Relaxed structures from a DFT study of these cases:
- the reaction MoCl5 → MoCl4* + Cl* at a full inhibitor layer of (dimethylamino)trimethylsilane (bound by SiMe3(NMe2) + H* → SiC3H9* + C2H7N; 3.4 per nm²), less one molecule per cell, on amorphous TiO2 with 4.1 OH per nm²
- the reaction O-[C3H9Si]* + MoCl5 → O-MoCl4* + [C3H9Si]Cl at a full inhibitor layer of (dimethylamino)trimethylsilane (bound by SiMe3(NMe2) + H* → SiC3H9* + C2H7N; 3.4 per nm²), less one molecule per cell, on amorphous TiO2 with 4.1 OH per nm²
- MoCl5 adsorbed on a full inhibitor layer of (dimethylamino)trimethylsilane (bound by SiMe3(NMe2) + H* → SiC3H9* + C2H7N; 3.4 per nm²), less one molecule per cell, on amorphous TiO2 with 4.1 OH per nm²
- the reaction O-H* + MoCl5 → O-MoCl4* + HCl at a full inhibitor layer of (dimethylamino)trimethylsilane (bound by SiMe3(NMe2) + H* → SiC3H9* + C2H7N; 3.4 per nm²), less one molecule per cell, on amorphous TiO2 with 4.1 OH per nm²
- the reaction MoCl5 → MoCl4* + Cl* at a full inhibitor layer of (dimethylamino)trimethylsilane (bound by SiMe3(NMe2) + H* → SiC3H9* + C2H7N; 3.4 per nm²) on amorphous TiO2 with 4.1 OH per nm²
- MoCl5 adsorbed on a full inhibitor layer of (dimethylamino)trimethylsilane (bound by SiMe3(NMe2) + H* → SiC3H9* + C2H7N; 3.4 per nm²) on amorphous TiO2 with 4.1 OH per nm²
- the reaction O-[C3H9Si]* + MoCl5 → O-MoCl4* + [C3H9Si]Cl at a full inhibitor layer of (dimethylamino)trimethylsilane (bound by SiMe3(NMe2) + H* → SiC3H9* + C2H7N; 3.4 per nm²) on amorphous TiO2 with 4.1 OH per nm²

They can include metastable forms and reference structures, such as a clean host or a free molecule. Learned potentials proposed many of the starting structures, and made any amorphous part.

A slab (C12H38O75Si4Ti36), relaxed in r2SCAN+rVV10 with the first 47 atoms held:
165
Lattice="13 0 0 -6.5 11.2583 0 0 0 30" pbc="T T F"
O 7.145 3.862 6
O -3.152 5.491 6.403
O 4.19 3.112 6.476
O 3.922 0.177 6.751
Ti 8.773 4.061 6.781
O -2.293 8.465 6.923
O 9.6 2.466 7.042
Ti 5.65 3.967 7.07
Ti -2.344 6.75 7.475
Ti 3.905 1.723 7.724
O 5.365 5.664 7.66
Ti -2.189 10.043 7.885
O -0.652 6.258 7.987
Ti 9.406 1.253 8.396
O 8.118 4.448 8.43
O 4.618 8.38 8.356
O 4.009 11.092 8.418
O 5.609 2.754 8.466
O 7.615 0.843 8.588
O 2.293 1.978 8.579
O -0.467 9.516 8.633
O -3.709 9.711 8.83
Ti 5.281 6.845 9.042
O 4.681 0.531 9.054
O -3.212 6.684 9.059
O 7.301 7.459 9.077
O 1.489 4.777 9.332
O 6.505 10.214 9.357
Ti 4.756 9.804 9.48
Ti 6.247 1.338 9.596
Ti 8.244 5.801 9.605
Ti 0.101 5.889 9.558
Ti -5.105 9.102 9.731
O 9.809 2.031 9.945
O 3.756 6.204 9.909
Ti 1.299 1.832 10.098
Ti 0.307 9.35 10.187
O 2.165 9.78 10.227
O -0.526 1.768 10.281
O 6.402 5.481 10.282
O 0.693 7.411 10.531
Ti 2.87 4.807 10.566
O -1.097 5.112 10.661
O 4.293 3.589 10.766
O 5.373 8.192 10.752
O -0.17 11.157 10.923
O 1.778 0.325 10.963
O 6.781 2.58 11.079
O 8.9 5.037 11.15
Ti 10.978 1.407 11.202
O -1.379 8.969 11.241
O 1.809 3.076 11.342
O 4.433 10.678 11.289
Ti 5.805 4.251 11.447
O -4.348 8.805 11.43
Ti -2.457 4.939 11.832
Ti 2.685 10.111 11.955
O 8.87 0.712 12.072
O 10.746 3.06 12.104
O 1.921 5.512 12.09
Ti 1.485 7.286 12.305
Ti 5.069 7.483 12.339
Ti -2.769 8.587 12.329
O 4.635 5.581 12.417
O 3.111 8.08 12.363
O 0.932 9.36 12.434
O -2.44 6.755 12.537
Ti 7.568 1.823 12.641
Ti -0.7 10.487 12.648
Ti 2.136 0.026 12.704
O -2.665 10.671 12.711
O 6.809 6.969 12.922
O 11.828 1.169 13.119
Ti 1.787 3.332 13.198
O 6.244 3.913 13.347
O 6.408 0.706 13.508
O -5.672 10.278 13.507
O 2.052 1.584 13.588
O 5.38 8.855 13.572
O 8.496 2.794 13.837
O -2.277 4.721 13.79
Ti -1.545 2.971 13.905
O 0.181 3.629 13.941
O 0.511 6.928 13.915
O -1.257 9.113 13.886
O 3.438 10.432 13.941
Ti 5.371 10.754 13.895
H 0.225 6.007 14.025
Ti 7.309 8.325 13.971
O -3.808 8.15 14.06
O 3.193 3.964 14.179
Ti 4.725 4.858 14.193
Ti -2.984 6.41 14.415
Ti 7.59 3.986 14.948
O 4.443 6.489 14.935
O 8.466 5.541 14.992
Ti -0.497 8.313 15.283
O 1.243 9.008 15.404
O 10.85 2.441 15.509
O -1.667 6.806 15.516
H 2.473 0.069 15.642
Ti 2.714 9.973 15.583
O 5.749 11.063 15.596
H 4.58 1.451 15.693
O 6.807 8.034 15.693
O 5.783 4.222 15.774
Ti 5.118 7.605 16.214
H -4.374 9.692 16.248
H 0.709 2.441 16.293
O 3.943 8.943 16.444
O 8.941 0.278 16.464
H 6.131 1.188 16.497
O 8.149 3.125 16.455
C -4.465 10.756 16.462
C 5.125 1.595 16.631
H 2.714 3.652 16.622
Ti 9.522 1.983 16.682
O -1.11 9.12 16.779
Si 0.313 0.075 16.869
Si 5.144 3.39 17.114
C 0.412 1.901 17.194
H -3.843 10.959 17.34
H 4.628 0.987 17.39
C 3.406 4.012 17.382
H 3.363 5.102 17.394
H -0.525 2.325 17.551
O 5.245 6.773 17.823
H 1.179 2.075 17.953
H -0.34 6.384 17.995
H -3.34 7.452 18.038
H 6.271 9.349 18.273
O 10.134 2.17 18.358
H 3.048 3.658 18.353
H 0.971 7.507 18.386
Si -1.218 8.68 18.367
C 6.156 10.432 18.361
H 5.101 10.658 18.533
H 4.687 6.97 18.579
C -0.06 7.23 18.628
H 7.058 3.112 18.667
C 6.145 3.705 18.65
H 6.41 4.76 18.723
H -3.647 9.049 18.72
C -2.974 8.19 18.756
H -2.428 5.122 19.131
H 0.312 10.485 19.088
H 6.72 10.746 19.244
H -1.368 10.961 19.336
H 8.859 4.801 19.404
C -0.669 10.125 19.411
H 5.546 3.445 19.528
H -0.074 6.884 19.665
C 9.863 4.618 19.793
H -3.048 7.747 19.752
Si 10.243 2.798 19.885
H -0.298 3.12 19.928
H -0.728 1.489 20.453
C -1.019 2.541 20.509
H -0.597 9.847 20.466
H 8.006 2.009 20.617
H 9.935 5.09 20.776
H 9.255 0.816 20.982
C 9.033 1.886 20.97
H -0.938 2.856 21.552
H 9.077 2.248 22

A slab (C12H38O75Si4Ti36), relaxed in r2SCAN+rVV10 with the first 47 atoms held:
165
Lattice="13 0 0 -6.5 11.2583 0 0 0 30" pbc="T T F"
O 7.145 3.862 6
O -3.152 5.491 6.403
O 4.19 3.112 6.476
O 3.922 0.177 6.751
Ti 8.773 4.061 6.781
O -2.293 8.465 6.923
O 9.6 2.466 7.042
Ti 5.65 3.967 7.07
Ti -2.344 6.75 7.475
Ti 3.905 1.723 7.724
O 5.365 5.664 7.66
Ti -2.189 10.043 7.885
O -0.652 6.258 7.987
Ti 9.406 1.253 8.396
O 8.118 4.448 8.43
O 4.618 8.38 8.356
O 4.009 11.092 8.418
O 5.609 2.754 8.466
O 7.615 0.843 8.588
O 2.293 1.978 8.579
O -0.467 9.516 8.633
O -3.709 9.711 8.83
Ti 5.281 6.845 9.042
O 4.681 0.531 9.054
O -3.212 6.684 9.059
O 7.301 7.459 9.077
O 1.489 4.777 9.332
O 6.505 10.214 9.357
Ti 4.756 9.804 9.48
Ti 6.247 1.338 9.596
Ti 8.244 5.801 9.605
Ti 0.101 5.889 9.558
Ti -5.105 9.102 9.731
O 9.809 2.031 9.945
O 3.756 6.204 9.909
Ti 1.299 1.832 10.098
Ti 0.307 9.35 10.187
O 2.165 9.78 10.227
O -0.526 1.768 10.281
O 6.402 5.481 10.282
O 0.693 7.411 10.531
Ti 2.87 4.807 10.566
O -1.097 5.112 10.661
O 4.293 3.589 10.766
O 5.373 8.192 10.752
O -0.17 11.157 10.923
O 1.778 0.325 10.963
O 6.78 2.58 11.083
Ti 10.977 1.407 11.201
O 8.898 5.037 11.15
O -1.38 8.966 11.239
O 1.81 3.076 11.341
O 4.432 10.679 11.29
Ti 5.804 4.252 11.448
O -4.352 8.801 11.435
Ti -2.458 4.941 11.832
Ti 2.684 10.111 11.956
O 8.871 0.711 12.074
O 10.744 3.061 12.104
O 1.919 5.509 12.091
Ti 1.483 7.286 12.306
Ti 5.067 7.483 12.337
Ti -2.768 8.587 12.327
O 4.636 5.58 12.413
O 3.11 8.077 12.363
O 0.932 9.358 12.433
O -2.441 6.756 12.538
Ti 7.568 1.823 12.642
Ti -0.7 10.488 12.649
Ti 2.14 0.04 12.705
O -2.663 10.674 12.712
O 6.812 6.972 12.915
O 11.827 1.173 13.118
Ti 1.786 3.344 13.196
O 6.239 3.914 13.355
O 6.408 0.706 13.508
O -5.668 10.292 13.503
O 2.059 1.598 13.59
O 5.387 8.866 13.553
O 8.492 2.797 13.84
O -2.286 4.721 13.79
Ti -1.546 2.972 13.903
O 0.178 3.636 13.935
O 0.507 6.928 13.913
Ti 7.317 8.34 13.944
O -1.257 9.112 13.882
O 3.437 10.426 13.947
Ti 5.363 10.758 13.894
H 0.224 6.007 14.026
O -3.807 8.149 14.062
O 3.191 3.979 14.181
Ti 4.727 4.867 14.192
Ti -2.987 6.407 14.418
O 4.466 6.505 14.918
Ti 7.585 3.982 14.956
O 8.462 5.537 15.012
Ti -0.5 8.316 15.285
O 1.237 9.005 15.412
O 10.846 2.44 15.506
O -1.67 6.804 15.515
H 4.539 1.505 15.577
Ti 2.72 9.959 15.596
O 5.741 11.065 15.595
H 2.463 0.049 15.661
O 6.815 8.059 15.673
O 5.778 4.238 15.792
Ti 5.147 7.611 16.206
H 0.746 2.436 16.265
H -4.403 9.68 16.276
H 6.067 1.198 16.407
O 8.95 0.269 16.471
C 5.06 1.605 16.534
O 8.143 3.115 16.459
O 3.939 8.931 16.456
C -4.485 10.746 16.483
H 2.673 3.863 16.594
Ti 9.523 1.975 16.681
O -1.132 9.125 16.77
Si 0.296 0.087 16.873
Si 5.087 3.378 17.089
C 0.423 1.917 17.17
H 4.543 0.967 17.253
C 3.379 4.052 17.4
H -3.868 10.951 17.364
H -0.509 2.366 17.508
H 3.423 5.125 17.593
O 5.368 6.754 17.79
H 1.184 2.085 17.936
H 6.213 6.343 18
H -3.356 7.416 17.952
H -0.326 6.436 18.052
H 2.989 3.58 18.307
H 6.156 9.396 18.305
O 10.144 2.176 18.35
Si -1.287 8.703 18.361
C 6.11 10.485 18.375
H 7.122 3.505 18.531
H 0.935 7.597 18.494
H -3.741 8.993 18.646
H 5.069 10.767 18.553
C 6.046 3.587 18.675
C -0.098 7.296 18.69
C -3.041 8.157 18.692
H -2.421 5.127 19.085
H 0.144 10.576 19.107
H 5.81 4.529 19.173
H 6.696 10.779 19.251
H -1.563 10.995 19.27
H 5.739 2.783 19.352
H 8.868 4.824 19.389
C -0.837 10.188 19.397
H -0.152 6.957 19.728
H -3.126 7.698 19.68
C 9.877 4.636 19.763
Si 10.246 2.813 19.874
H -0.294 3.115 19.918
H -0.741 1.503 20.488
C -1.022 2.558 20.512
H -0.801 9.936 20.46
H 7.998 2.039 20.564
H 9.966 5.121 20.74
C 9.013 1.922 20.95
H 9.236 0.853 20.989
H -0.942 2.903 21.547
H 9.029 2.305 21.973

A slab (C12Cl5H38MoO75Si4Ti36, net moment 1 μB), relaxed in r2SCAN+rVV10 with the first 47 atoms held:
171
Lattice="13 0 0 -6.5 11.2583 0 0 0 30" pbc="T T F"
O 7.145 3.862 6
O -3.152 5.491 6.403
O 4.19 3.112 6.476
O 3.922 0.177 6.751
Ti 8.773 4.061 6.781
O -2.293 8.465 6.923
O 9.6 2.466 7.042
Ti 5.65 3.967 7.07
Ti -2.344 6.75 7.475
Ti 3.905 1.723 7.724
O 5.365 5.664 7.66
Ti -2.189 10.043 7.885
O -0.652 6.258 7.987
Ti 9.406 1.253 8.396
O 8.118 4.448 8.43
O 4.618 8.38 8.356
O 4.009 11.092 8.418
O 5.609 2.754 8.466
O 7.615 0.843 8.588
O 2.293 1.978 8.579
O -0.467 9.516 8.633
O -3.709 9.711 8.83
Ti 5.281 6.845 9.042
O 4.681 0.531 9.054
O -3.212 6.684 9.059
O 7.301 7.459 9.077
O 1.489 4.777 9.332
O 6.505 10.214 9.357
Ti 4.756 9.804 9.48
Ti 6.247 1.338 9.596
Ti 8.244 5.801 9.605
Ti 0.101 5.889 9.558
Ti -5.105 9.102 9.731
O 9.809 2.031 9.945
O 3.756 6.204 9.909
Ti 1.299 1.832 10.098
Ti 0.307 9.35 10.187
O 2.165 9.78 10.227
O -0.526 1.768 10.281
O 6.402 5.481 10.282
O 0.693 7.411 10.531
Ti 2.87 4.807 10.566
O -1.097 5.112 10.661
O 4.293 3.589 10.766
O 5.373 8.192 10.752
O -0.17 11.157 10.923
O 1.778 0.325 10.963
O 6.809 2.57 11.066
O 8.889 5.018 11.141
Ti 10.97 1.417 11.211
O -1.373 8.969 11.228
O 1.813 3.074 11.341
O 4.438 10.672 11.314
Ti 5.829 4.217 11.407
O -4.329 8.929 11.45
Ti -2.463 4.935 11.823
Ti 2.671 10.143 11.951
O 8.865 0.741 12.079
O 10.752 3.06 12.104
O 1.966 5.548 12.075
Ti 1.507 7.301 12.286
Ti 5.033 7.46 12.336
Ti -2.726 8.607 12.338
O 4.693 5.581 12.397
O 3.14 8.123 12.361
O 0.933 9.358 12.409
O -2.481 6.765 12.501
Ti -4.409 11.112 12.647
Ti 7.563 1.856 12.681
Ti -0.674 10.465 12.692
O -2.657 10.684 12.72
O 6.815 7.076 12.854
O 11.801 1.169 13.16
Ti 1.787 3.185 13.194
O 6.285 3.872 13.293
O -5.827 10.147 13.428
O 6.403 0.726 13.51
O 1.903 1.429 13.518
O -2.286 4.729 13.771
O 8.517 2.77 13.919
Ti -1.511 3 13.919
O 0.213 3.637 13.925
O 0.523 6.996 13.865
O 5.229 8.705 13.896
O -1.289 9.064 13.869
Ti 5.325 10.765 13.937
Ti 7.325 8.285 14.041
O 3.413 10.48 13.983
O 3.283 3.76 14.07
Ti 4.748 4.739 14.149
H 0.388 6.063 14.099
O -3.821 8.192 14.079
Ti -2.965 6.43 14.379
O 8.403 5.644 14.846
O 4.313 6.384 14.824
Ti 7.639 4.043 14.954
O 1.014 9.469 15.191
Ti -0.473 8.314 15.358
H 2.543 0.575 15.506
O -1.658 6.781 15.471
O 10.986 2.578 15.574
Ti 2.531 10.225 15.611
O 5.803 11.081 15.604
O 5.81 4.187 15.72
Ti 4.945 7.815 15.69
H -4.147 10.081 15.683
O 6.738 7.894 15.758
H 5.198 1.227 16.136
C -4.307 11.044 16.17
O 8.89 0.622 16.301
O 3.732 9.034 16.421
H 0.557 2.616 16.533
O 8.299 3.45 16.528
H 2.941 2.961 16.583
Ti 9.604 2.214 16.727
Cl 1.361 6.787 16.74
Si 0.471 0.129 16.801
O -1.201 8.977 16.846
H 3.103 4.685 16.916
H -3.647 11.047 17.042
H 6.676 1.371 17.086
C 5.621 1.64 17.058
H -4.223 8.387 17.074
Si 5.275 3.462 17.183
C 3.434 3.693 17.224
C 0.389 1.901 17.339
H -3.57 6.797 17.471
O 4.452 6.94 17.48
H -0.562 2.139 17.815
C -3.673 7.826 17.827
H 5.131 1.128 17.89
H 6.613 9.234 18
H 1.177 2.049 18.083
H 3.075 3.543 18.245
Mo 3.066 7.713 18.214
C 6.538 10.298 18.227
Si -2.009 8.546 18.25
Cl 1.637 9.609 18.32
O 10.138 2.201 18.423
H 7.175 4.101 18.636
C 6.105 4.303 18.609
H 5.968 5.385 18.563
H -0.869 6.369 18.625
H 5.519 10.511 18.553
H -4.292 7.79 18.728
H -2.807 10.842 18.914
H -5.798 10.5 19.074
C -1.079 7.261 19.217
C -2.163 10.064 19.326
H 5.665 3.96 19.55
H -1.18 10.502 19.516
H -0.138 7.634 19.62
Cl 2.337 6.194 19.737
H 7.489 1.943 19.947
H 9.159 4.676 19.955
Cl 4.193 8.744 19.984
Si 9.934 2.321 20.076
H -1.71 6.965 20.061
H -2.1 4.582 20.235
H 8.353 0.437 20.288
H -2.586 9.768 20.291
C 8.318 1.506 20.51
H -0.68 1.864 20.547
C 9.939 4.133 20.495
H 11.361 0.379 20.633
H 6.018 7.575 20.636
C 11.367 1.443 20.875
Cl 7.129 7.035 21.028
H 8.094 1.624 21.573
H 9.773 4.292 21.563
H 11.319 1.537 21.962

A slab (C12Cl4H37MoO75Si4Ti36, net moment 1 μB), relaxed in r2SCAN+rVV10 with the first 47 atoms held:
169
Lattice="13 0 0 -6.5 11.2583 0 0 0 30" pbc="T T F"
O 7.145 3.862 6
O -3.152 5.491 6.403
O 4.19 3.112 6.476
O 3.922 0.177 6.751
Ti 8.773 4.061 6.781
O -2.293 8.465 6.923
O 9.6 2.466 7.042
Ti 5.65 3.967 7.07
Ti -2.344 6.75 7.475
Ti 3.905 1.723 7.724
O 5.365 5.664 7.66
Ti -2.189 10.043 7.885
O -0.652 6.258 7.987
Ti 9.406 1.253 8.396
O 8.118 4.448 8.43
O 4.618 8.38 8.356
O 4.009 11.092 8.418
O 5.609 2.754 8.466
O 7.615 0.843 8.588
O 2.293 1.978 8.579
O -0.467 9.516 8.633
O -3.709 9.711 8.83
Ti 5.281 6.845 9.042
O 4.681 0.531 9.054
O -3.212 6.684 9.059
O 7.301 7.459 9.077
O 1.489 4.777 9.332
O 6.505 10.214 9.357
Ti 4.756 9.804 9.48
Ti 6.247 1.338 9.596
Ti 8.244 5.801 9.605
Ti 0.101 5.889 9.558
Ti -5.105 9.102 9.731
O 9.809 2.031 9.945
O 3.756 6.204 9.909
Ti 1.299 1.832 10.098
Ti 0.307 9.35 10.187
O 2.165 9.78 10.227
O -0.526 1.768 10.281
O 6.402 5.481 10.282
O 0.693 7.411 10.531
Ti 2.87 4.807 10.566
O -1.097 5.112 10.661
O 4.293 3.589 10.766
O 5.373 8.192 10.752
O -0.17 11.157 10.923
O 1.778 0.325 10.963
O 6.809 2.569 11.068
O 8.889 5.019 11.142
Ti 10.97 1.417 11.211
O -1.373 8.97 11.23
O 1.813 3.073 11.341
O 4.439 10.671 11.315
Ti 5.829 4.217 11.407
O -4.329 8.929 11.451
Ti -2.463 4.937 11.823
Ti 2.672 10.142 11.951
O 8.866 0.741 12.08
O 10.75 3.062 12.103
O 1.965 5.548 12.075
Ti 1.505 7.3 12.286
Ti 5.031 7.461 12.336
Ti -2.727 8.608 12.339
O 4.691 5.579 12.388
O 3.139 8.123 12.36
O 0.934 9.358 12.41
O -2.483 6.767 12.501
Ti -4.409 11.113 12.648
Ti 7.564 1.854 12.681
Ti -0.673 10.462 12.694
O -2.658 10.682 12.723
O 6.812 7.074 12.859
O 11.799 1.171 13.156
Ti 1.786 3.184 13.194
O 6.281 3.876 13.296
O -5.825 10.149 13.431
O 6.403 0.724 13.51
O 1.906 1.429 13.52
O -2.285 4.732 13.771
O 8.514 2.773 13.919
Ti -1.513 3 13.916
O 0.211 3.634 13.926
O 0.514 6.996 13.861
O 5.23 8.71 13.891
O -1.286 9.062 13.873
Ti 5.323 10.766 13.933
Ti 7.322 8.286 14.043
O 3.41 10.479 13.983
O 3.281 3.762 14.07
Ti 4.742 4.747 14.144
H 0.394 6.065 14.104
O -3.823 8.193 14.08
Ti -2.966 6.432 14.378
O 8.403 5.645 14.85
O 4.298 6.397 14.793
Ti 7.633 4.048 14.951
O 1.012 9.469 15.197
Ti -0.474 8.313 15.365
H 2.54 0.574 15.518
O -1.669 6.786 15.48
O 10.976 2.578 15.57
Ti 2.533 10.22 15.614
O 5.797 11.096 15.597
O 5.806 4.211 15.722
Ti 4.937 7.812 15.687
H -4.164 10.083 15.707
O 6.732 7.895 15.759
H 5.234 1.255 16.131
C -4.321 11.051 16.187
O 8.884 0.619 16.3
O 3.734 9.03 16.421
H 0.559 2.638 16.517
O 8.288 3.449 16.527
H 2.947 2.955 16.586
Ti 9.595 2.212 16.719
Cl 1.342 6.802 16.729
Si 0.455 0.152 16.8
O -1.209 8.983 16.85
H 3.082 4.685 16.899
H 6.675 1.395 17.136
C 5.623 1.667 17.069
H -3.666 11.056 17.063
Si 5.27 3.488 17.183
C 3.427 3.701 17.219
H -4.255 8.431 17.153
C 0.382 1.928 17.326
O 4.431 6.909 17.443
H -3.595 6.834 17.505
H -0.569 2.176 17.797
H 5.099 1.155 17.881
C -3.682 7.858 17.879
H 6.575 9.268 18.007
H 1.169 2.074 18.072
H 3.067 3.557 18.241
Mo 3.077 7.7 18.221
C 6.497 10.334 18.228
Si -1.999 8.565 18.264
Cl 1.659 9.605 18.332
O 10.135 2.194 18.416
H 5.472 10.545 18.534
H 7.172 4.163 18.612
C 6.095 4.328 18.617
H 5.909 5.403 18.607
H -0.874 6.379 18.625
H -4.273 7.815 18.8
H -2.788 10.86 18.938
H -5.856 10.541 19.085
C -1.073 7.271 19.221
C -2.125 10.09 19.335
H -1.137 10.534 19.484
H 5.687 3.932 19.552
H -0.125 7.636 19.614
Cl 2.315 6.169 19.716
H 7.481 2.002 19.944
H 9.231 4.676 19.97
Cl 4.242 8.659 19.963
Si 9.937 2.301 20.068
H -1.695 6.976 20.072
H -2.031 4.534 20.243
H 8.298 0.467 20.265
H -2.509 9.803 20.318
C 8.297 1.534 20.5
H -0.693 1.758 20.527
C 9.998 4.109 20.504
H 11.294 0.311 20.632
C 11.341 1.377 20.865
H 8.08 1.645 21.565
H 9.842 4.264 21.575
H 11.303 1.481 21.952

A slab (C12Cl5H38MoO75Si4Ti36, net moment 1 μB), relaxed in r2SCAN+rVV10 with the first 47 atoms held:
171
Lattice="13 0 0 -6.5 11.2583 0 0 0 30" pbc="T T F"
O 7.145 3.862 6
O -3.152 5.491 6.403
O 4.19 3.112 6.476
O 3.922 0.177 6.751
Ti 8.773 4.061 6.781
O -2.293 8.465 6.923
O 9.6 2.466 7.042
Ti 5.65 3.967 7.07
Ti -2.344 6.75 7.475
Ti 3.905 1.723 7.724
O 5.365 5.664 7.66
Ti -2.189 10.043 7.885
O -0.652 6.258 7.987
Ti 9.406 1.253 8.396
O 8.118 4.448 8.43
O 4.618 8.38 8.356
O 4.009 11.092 8.418
O 5.609 2.754 8.466
O 7.615 0.843 8.588
O 2.293 1.978 8.579
O -0.467 9.516 8.633
O -3.709 9.711 8.83
Ti 5.281 6.845 9.042
O 4.681 0.531 9.054
O -3.212 6.684 9.059
O 7.301 7.459 9.077
O 1.489 4.777 9.332
O 6.505 10.214 9.357
Ti 4.756 9.804 9.48
Ti 6.247 1.338 9.596
Ti 8.244 5.801 9.605
Ti 0.101 5.889 9.558
Ti -5.105 9.102 9.731
O 9.809 2.031 9.945
O 3.756 6.204 9.909
Ti 1.299 1.832 10.098
Ti 0.307 9.35 10.187
O 2.165 9.78 10.227
O -0.526 1.768 10.281
O 6.402 5.481 10.282
O 0.693 7.411 10.531
Ti 2.87 4.807 10.566
O -1.097 5.112 10.661
O 4.293 3.589 10.766
O 5.373 8.192 10.752
O -0.17 11.157 10.923
O 1.778 0.325 10.963
O 6.788 2.58 11.069
O 8.892 5.029 11.146
Ti 10.976 1.409 11.203
O -1.374 8.969 11.24
O 1.812 3.081 11.332
O 4.435 10.672 11.304
Ti 5.811 4.243 11.443
O -4.352 8.807 11.439
Ti -2.463 4.934 11.824
Ti 2.674 10.122 11.956
O 8.861 0.713 12.075
O 10.747 3.059 12.093
O 1.93 5.503 12.1
Ti 1.491 7.292 12.311
Ti 5.075 7.465 12.33
Ti -2.76 8.588 12.327
O 3.115 8.066 12.356
O 0.935 9.353 12.437
O 4.67 5.566 12.46
O -2.444 6.754 12.523
Ti 2.141 0.046 12.699
Ti 7.562 1.84 12.654
Ti -0.7 10.489 12.655
O -2.662 10.682 12.704
O 6.846 6.997 12.86
O 11.797 1.169 13.133
Ti 1.785 3.37 13.185
O 6.271 3.856 13.332
O -5.708 10.294 13.445
O 6.407 0.712 13.505
O 2.038 1.612 13.56
O 5.358 8.82 13.59
O -2.314 4.708 13.775
O 8.526 2.764 13.861
Ti -1.549 2.975 13.907
O 0.173 3.654 13.909
Ti 7.344 8.364 13.883
O -1.257 9.118 13.886
Ti 5.338 10.736 13.873
O 0.578 6.972 13.964
O 3.41 10.398 13.96
H 0.284 6.056 14.094
O -3.793 8.16 14.056
O 3.21 3.961 14.181
Ti 4.783 4.773 14.219
Ti -2.992 6.399 14.399
Ti 7.642 3.946 14.994
O 8.447 5.543 14.994
O 4.603 6.413 15.016
Ti -0.522 8.331 15.316
O 10.897 2.486 15.536
O -1.641 6.766 15.451
O 1.175 9.141 15.494
H 2.438 0.261 15.566
O 6.863 8.128 15.636
Ti 2.714 9.997 15.629
O 5.71 11.015 15.578
H 4.626 1.255 15.684
O 5.82 4.064 15.773
H -4.324 9.815 16.008
H 0.724 2.453 16.131
Ti 5.238 7.624 16.169
C -4.457 10.845 16.328
H 6.241 1.066 16.377
O 9.064 0.314 16.482
O 8.249 3.152 16.502
O 3.856 8.802 16.497
C 5.225 1.416 16.584
H 2.804 3.601 16.632
Si 0.321 0.113 16.807
Ti 9.628 2.021 16.774
O -1.285 8.995 16.794
C 0.439 1.945 17.055
Si 5.219 3.194 17.125
H -3.824 10.986 17.21
H -3.905 7.257 17.291
H 4.826 0.773 17.372
H -0.465 2.407 17.439
C 3.499 3.828 17.439
H 3.49 4.906 17.618
H 3.027 8.09 17.6
H 1.238 2.118 17.781
H -1.252 6.025 17.952
H -4.336 8.793 18.037
Cl 5.649 6.679 18.128
C -3.678 7.93 18.123
Si -1.873 8.387 18.235
O 2.548 7.57 18.343
H 6.262 9.452 18.317
C 6.193 10.542 18.345
O 10.26 2.248 18.425
H 3.122 3.361 18.354
H 7.012 4.221 18.5
H 0.16 6.948 18.465
H 5.151 10.809 18.542
C 6.273 3.435 18.641
C -0.915 6.827 18.614
H 6.81 2.515 18.887
H -3.954 7.404 19.042
H 9.658 5.086 19.125
H -6.215 10.873 19.204
H -0.247 3.947 19.321
H -2.281 10.588 19.266
H 5.647 3.713 19.493
C -1.65 9.728 19.506
Cl 2.335 10.257 19.481
H -1.072 6.502 19.644
H -0.614 10.071 19.556
Si 10.555 2.92 19.928
H -0.035 2.344 20.037
C 9.575 4.5 20.043
C -0.621 3.265 20.087
Mo 2.712 8.016 20.075
H 8.517 4.3 20.219
H -1.936 9.378 20.501
Cl 3.077 5.821 20.728
H 9.939 5.119 20.867
H -0.426 3.726 21.059
Cl 4.617 8.661 21.083
H 10.582 0.784 21.187
H 8.968 1.488 21.186
C 10.031 1.725 21.249
Cl 0.893 8.087 21.405
H 10.221 2.164 22.233
